Relaxed surfaces of Zr2N2Te (P-3m1)

Miller indices refer to the conventional cell with roughly a = 3.7 Å, c = 7.0 Å. A slab's termination, or an adsorbate's site, needn't be the most stable one. Unless it was free, the lattice is the bulk crystal's, which may come from another functional.

A (10-11) slab (10 N, 5 Te and 10 Zr atoms), relaxed in r2SCAN:
25
Lattice="3.697 0 0 1.8485 7.7789 0 0 0 28.3739" pbc="T T F"
N 1.849 5.361 7.679
Te 1.849 1.814 7.794
Zr 3.697 4.568 8.333
Zr 1.849 7.222 8.544
N 3.697 6.468 9.342
N 3.697 3.904 10.383
Zr 1.849 3.115 11.193
Te 3.697 0.674 11.258
Zr 3.697 5.875 11.367
N 1.849 5.066 12.123
N 1.849 2.589 13.322
Zr 3.697 1.799 14.134
Zr 1.849 4.534 14.24
Te 3.697 7.056 14.187
N 3.697 3.744 15.052
N 3.697 1.267 16.251
Zr 1.849 0.459 17.007
Te 1.849 5.659 17.116
Zr 3.697 3.218 17.18
N 1.849 2.429 17.991
N 3.697 7.644 19.032
Zr 1.849 6.89 19.83
Zr 1.849 1.765 20.041
Te 3.697 4.519 20.58
N 3.697 0.972 20.695

A (10-10) slab (20 N, 10 Te and 20 Zr atoms), relaxed in r2SCAN:
50
Lattice="7.0895 0 0 0 7.3941 0 0 0 31.0086" pbc="T T F"
Te 2.029 0.001 6.577
Zr 1.113 1.713 8.675
N 6.198 1.814 8.744
N 6.198 5.581 8.744
Zr 1.113 5.682 8.675
N 0.945 3.698 9.597
Zr 5.874 3.697 9.648
Zr 5.762 0.001 9.709
N 0.856 0 9.799
Te 3.512 1.863 10.533
Te 3.512 5.532 10.532
Zr 1.312 3.698 11.736
N 6.23 3.698 11.759
Zr 1.301 0 11.858
N 6.191 0 11.857
Zr 5.821 1.86 12.834
Zr 5.82 5.534 12.833
N 0.895 1.87 12.853
N 0.894 5.525 12.855
Te 3.558 3.698 13.865
Te 3.54 7.393 13.891
N 6.206 1.848 14.972
Zr 1.28 1.853 14.979
Zr 1.286 5.541 14.98
N 6.203 5.546 14.973
N 0.883 0 16.037
N 0.887 3.697 16.035
Zr 5.804 3.701 16.028
Zr 5.809 7.39 16.03
Te 3.55 1.85 17.117
Te 3.531 5.544 17.143
Zr 1.27 3.708 18.175
N 6.195 3.718 18.153
Zr 1.268 7.383 18.174
N 6.195 7.373 18.156
N 0.898 1.849 19.152
Zr 5.788 1.849 19.151
N 0.86 5.545 19.25
Zr 5.778 5.545 19.273
Te 3.578 3.711 20.477
Te 3.578 7.38 20.476
N 6.234 1.848 21.21
Zr 1.328 1.848 21.3
Zr 1.215 5.545 21.36
N 6.144 5.545 21.412
N 0.891 0.035 22.264
Zr 5.976 0.136 22.333
Zr 5.977 3.561 22.334
N 0.892 3.661 22.265
Te 5.061 1.847 24.432

A (10-12) slab (24 N, 12 Te and 24 Zr atoms), relaxed in r2SCAN:
60
Lattice="7.3941 0 0 0 9.5533 0 0 0 29.256" pbc="T T F"
Te 0 3.167 7.314
N 0 6.461 7.943
N 3.697 6.097 7.972
Zr 1.76 5.325 8.331
Zr 5.634 5.325 8.331
Te 1.896 0.574 9.447
Te 5.498 0.574 9.447
Zr 3.697 7.649 9.393
Zr 0 7.784 9.426
N 1.836 6.734 9.923
N 5.558 6.734 9.923
N 1.911 3.945 10.045
N 5.483 3.945 10.045
Zr 0 2.936 10.419
Zr 3.697 2.926 10.622
Zr 1.85 5.478 11.605
Zr 5.544 5.478 11.605
N 0 4.491 11.996
N 3.697 4.466 12.104
N 0 1.757 12.33
Te 3.697 7.96 12.32
N 3.697 1.724 12.409
Te 0 7.958 12.385
Zr 1.828 0.741 12.935
Zr 5.566 0.741 12.935
Zr 0 3.317 13.835
Zr 3.697 3.301 13.905
N 1.832 2.315 14.39
N 5.562 2.315 14.39
Te 1.846 5.746 14.628
Te 5.548 5.746 14.628
N 1.832 9.176 14.866
N 5.562 9.176 14.866
Zr 0 8.174 15.421
Zr 3.697 8.19 15.351
Zr 1.828 1.197 16.321
Zr 5.566 1.197 16.321
N 3.697 0.214 16.847
N 0 0.181 16.926
Te 0 3.533 16.871
Te 3.697 3.531 16.936
N 3.697 7.026 17.152
N 0 7 17.26
Zr 1.85 6.013 17.651
Zr 5.544 6.013 17.651
Zr 3.697 8.565 18.634
Zr 0 8.556 18.837
N 1.911 7.547 19.211
N 5.483 7.547 19.211
N 1.836 4.757 19.333
N 5.558 4.757 19.333
Te 1.896 1.364 19.809
Te 5.498 1.364 19.809
Zr 0 3.707 19.83
Zr 3.697 3.842 19.863
Zr 1.76 6.166 20.925
Zr 5.634 6.166 20.925
N 0 5.03 21.313
N 3.697 5.394 21.284
Te 0 8.324 21.942
